Relaxed surfaces of MnMoO4 (C2/m)

Miller indices refer to the conventional cell with roughly a = 9.9 Å, b = 9.1 Å, c = 7.8 Å, beta = 114.0°. A slab's termination, or an adsorbate's site, needn't be the most stable one. Unless it was free, the lattice is the bulk crystal's, which may come from another functional.

A (110) slab (16 Mn, 16 Mo and 64 O atoms), relaxed in r2SCAN+U:
96
Lattice="8.6325 0 0 1.6688 11.5606 0 0 0 25.614" pbc="T T F"
O 5.432 0.037 7.286
O 5.769 2.861 7.281
O 2.433 3.057 7.277
O 5.286 5.622 7.265
O 1.95 5.817 7.286
O 2.287 8.642 7.281
O 7.584 8.838 7.277
O 1.804 11.403 7.264
O 8.277 3.149 7.369
O 8.075 5.529 7.359
O 4.796 8.93 7.369
O 4.593 11.309 7.359
Mn 7.227 1.251 7.584
Mn 3.976 1.648 7.579
Mn 3.745 7.031 7.584
Mn 9.126 7.428 7.579
Mo 1.176 4.199 7.761
Mo 6.543 4.482 7.752
Mo 6.327 9.979 7.761
Mo 3.061 10.262 7.752
O 1.192 4.214 9.493
O 6.526 4.477 9.483
O 6.343 9.995 9.493
O 3.044 10.257 9.483
O 7.159 1.34 9.67
O 4.045 1.55 9.667
O 3.677 7.121 9.67
O 9.195 7.33 9.667
Mo 7.256 1.273 11.403
Mo 3.967 1.638 11.398
Mo 3.774 7.054 11.403
Mo 9.118 7.418 11.398
Mn 6.577 4.521 11.546
Mn 3.095 10.301 11.546
Mn 1.161 4.169 11.562
Mn 6.312 9.949 11.562
O 8.5 0.106 11.716
O 2.731 2.813 11.717
O 5.018 5.886 11.716
O 7.882 8.593 11.717
O 3.062 0.052 11.837
O 5.713 0.203 11.805
O 5.499 2.702 11.794
O 8.14 2.866 11.824
O 8.212 5.833 11.837
O 2.232 5.984 11.805
O 2.017 8.482 11.794
O 4.658 8.646 11.824
O 4.236 1.301 13.809
O 6.887 1.452 13.777
O 6.96 4.419 13.79
O 0.969 4.583 13.82
O 9.386 7.081 13.809
O 3.406 7.232 13.777
O 3.478 10.199 13.791
O 6.119 10.363 13.82
O 1.449 1.399 13.898
O 3.736 4.472 13.897
O 6.6 7.179 13.898
O 8.887 10.252 13.897
Mn 8.523 2.764 14.068
Mn 5.306 3.116 14.052
Mn 5.041 8.544 14.068
Mn 1.825 8.896 14.052
Mo 2.693 0.231 14.211
Mo 2.5 5.647 14.216
Mo 7.844 6.011 14.211
Mo 7.651 11.427 14.216
O 2.791 0.164 15.944
O 2.423 5.735 15.947
O 7.941 5.944 15.944
O 7.573 11.515 15.947
O 8.574 2.808 16.131
O 5.275 3.07 16.121
O 5.092 8.588 16.131
O 1.793 8.851 16.121
Mo 8.557 2.803 17.862
Mo 5.291 3.086 17.853
Mo 5.075 8.583 17.862
Mo 1.809 8.866 17.853
Mn 2.723 0.253 18.03
Mn 2.492 5.637 18.035
Mn 7.873 6.034 18.03
Mn 7.643 11.417 18.035
O 6.822 4.135 18.245
O 3.341 9.916 18.245
O 4.517 1.468 18.328
O 1.181 1.662 18.35
O 7.025 1.756 18.255
O 4.034 4.227 18.337
O 0.698 4.423 18.333
O 9.668 7.248 18.328
O 6.332 7.443 18.35
O 3.543 7.536 18.255
O 9.185 10.008 18.337
O 5.849 10.203 18.333

A (22-1) slab (32 Mn, 32 Mo and 128 O atoms), relaxed in r2SCAN+U:
192
Lattice="13.4959 0 0 2.7697 14.4069 0 0 0 29.4939" pbc="T T F"
O 4.723 0.207 7.379
O 11.471 0.207 7.378
O 0.885 0.22 7.546
O 7.634 0.22 7.546
Mn 2.822 0.166 8.001
Mn 9.57 0.166 8.001
O 4.202 3.957 8.38
O 10.95 3.958 8.379
O 5.778 12.535 8.358
O 12.527 12.535 8.358
Mo 8.896 14.174 8.37
Mo 15.644 14.174 8.37
O 8.901 12.442 8.753
O 15.649 12.442 8.752
O 2.724 1.442 9.643
O 9.472 1.442 9.643
O 3.385 6.301 9.659
O 10.133 6.302 9.659
Mo 4.433 4.767 9.834
Mo 11.181 4.768 9.834
O 6.113 5.383 9.769
O 12.862 5.383 9.769
O 5.977 0.63 9.887
O 12.724 0.63 9.887
Mn 1.332 5.742 9.892
Mn 8.079 5.742 9.892
O 7.224 10.326 9.891
O 13.972 10.325 9.89
Mo 6.022 11.694 9.883
Mo 12.77 11.694 9.883
Mn 2.508 10.862 10.054
Mn 9.256 10.862 10.055
O 4.503 10.968 10.336
O 11.251 10.968 10.336
O 2.626 8.798 10.542
O 9.374 8.798 10.542
O 2.353 4.132 10.571
O 9.101 4.132 10.571
O 5.371 8 10.972
O 12.119 8 10.972
Mo 2.55 2.336 11.131
Mo 9.298 2.336 11.131
O 4.66 3.333 11.111
O 11.408 3.333 11.111
O 6.462 12.906 11.068
O 13.21 12.906 11.068
Mn 7.326 8.613 11.203
Mn 14.074 8.613 11.203
Mo 3.724 7.683 11.493
Mo 10.472 7.683 11.494
Mn 5.662 1.519 11.705
Mn 12.41 1.519 11.705
O 0.927 2.067 11.664
O 7.675 2.068 11.664
O 1.615 6.772 11.696
O 8.363 6.773 11.697
O 2.31 11.851 11.866
O 9.058 11.852 11.867
O 3.884 5.857 12.185
O 10.632 5.857 12.185
O 3.497 1.269 12.307
O 10.245 1.269 12.306
O 7.055 4.729 12.793
O 13.803 4.729 12.793
Mo 1.941 5.326 12.972
Mo 8.689 5.326 12.972
O 7.471 9.615 12.966
O 14.219 9.615 12.966
Mn 6.367 13.694 12.969
Mn 13.115 13.693 12.969
O 8.672 14.3 13.049
O 15.42 14.3 13.049
Mn 5.058 4.297 13.095
Mn 11.806 4.297 13.095
O 3.655 8.423 13.074
O 10.403 8.423 13.074
O 2.845 3.732 13.238
O 9.593 3.732 13.238
O 4.408 13.032 13.244
O 11.156 13.033 13.244
Mo 2.731 12.603 13.368
Mo 9.479 12.603 13.369
O 5.402 2.343 13.928
O 12.15 2.343 13.928
O 7.247 12.156 14.108
O 13.995 12.156 14.108
O 1.223 1.359 14.507
O 7.971 1.359 14.507
Mn 3.192 2.084 14.509
Mn 9.94 2.084 14.509
O 1.979 6.136 14.495
O 8.727 6.136 14.495
O 2.826 11.099 14.502
O 9.574 11.099 14.503
Mo 7.329 10.271 14.582
Mo 14.077 10.271 14.582
Mo 6.311 1.063 14.912
Mo 13.059 1.063 14.912
O 4.065 0.235 14.992
O 10.813 0.235 14.991
O 4.913 5.198 14.999
O 11.661 5.198 14.999
Mn 3.699 9.25 14.985
Mn 10.447 9.25 14.985
O 5.668 9.975 14.987
O 12.416 9.975 14.987
O 9.162 13.585 15.386
O 15.91 13.585 15.386
O 8.237 8.991 15.566
O 14.985 8.991 15.566
Mo 6.93 13.138 16.126
Mo 13.678 13.138 16.125
O 5.253 12.709 16.25
O 12.001 12.708 16.25
O 4.046 7.602 16.256
O 10.794 7.602 16.256
O 3.237 2.911 16.42
O 9.984 2.911 16.42
Mn 1.833 7.037 16.399
Mn 8.581 7.037 16.399
O 7.737 11.441 16.445
O 14.485 11.441 16.445
O 6.168 1.719 16.528
O 12.916 1.719 16.528
Mo 4.951 6.008 16.522
Mo 11.698 6.008 16.522
Mn 3.294 12.047 16.524
Mn 10.042 12.048 16.525
O 6.584 6.605 16.701
O 13.332 6.605 16.701
O 3.394 10.065 17.187
O 10.142 10.065 17.187
O 3.008 5.477 17.309
O 9.756 5.477 17.309
O 7.351 13.89 17.628
O 14.099 13.889 17.627
O 5.277 4.562 17.797
O 12.024 4.561 17.797
O 5.965 9.267 17.83
O 12.713 9.267 17.83
Mn 7.977 9.815 17.789
Mn 14.725 9.815 17.789
Mo 3.167 3.651 18
Mo 9.915 3.651 18
Mn 6.313 2.721 18.291
Mn 13.061 2.721 18.291
O 2.231 8.001 18.382
O 8.979 8.001 18.383
Mo 4.342 8.998 18.363
Mo 11.09 8.998 18.363
O 3.199 12.835 18.426
O 9.947 12.835 18.426
O 1.52 3.334 18.522
O 8.268 3.334 18.522
O 4.538 7.202 18.923
O 11.286 7.202 18.923
O 4.266 2.536 18.952
O 11.013 2.536 18.952
O 2.388 0.366 19.158
O 9.136 0.366 19.158
Mn 4.384 0.472 19.44
Mn 11.132 0.472 19.439
O 6.416 1.009 19.603
O 13.164 1.008 19.603
Mn 5.56 5.592 19.602
Mn 12.308 5.593 19.602
O 7.663 10.704 19.607
O 14.41 10.704 19.607
Mo 3.639 14.047 19.611
Mo 10.387 14.047 19.611
O 7.526 5.951 19.725
O 14.274 5.951 19.725
Mo 2.458 6.567 19.66
Mo 9.206 6.566 19.66
O 3.506 5.033 19.835
O 10.254 5.032 19.835
O 4.167 9.892 19.851
O 10.915 9.892 19.851
O 7.508 13.299 20.742
O 14.256 13.299 20.741
O 2.689 7.377 21.114
O 9.437 7.376 21.114
Mo 7.513 11.567 21.124
Mo 14.261 11.567 21.123
O 3.883 13.206 21.136
O 10.63 13.206 21.136
Mn 4.069 11.168 21.493
Mn 10.817 11.168 21.493
O 6.006 11.114 21.948
O 12.754 11.114 21.948
O 2.168 11.127 22.115
O 8.916 11.127 22.116
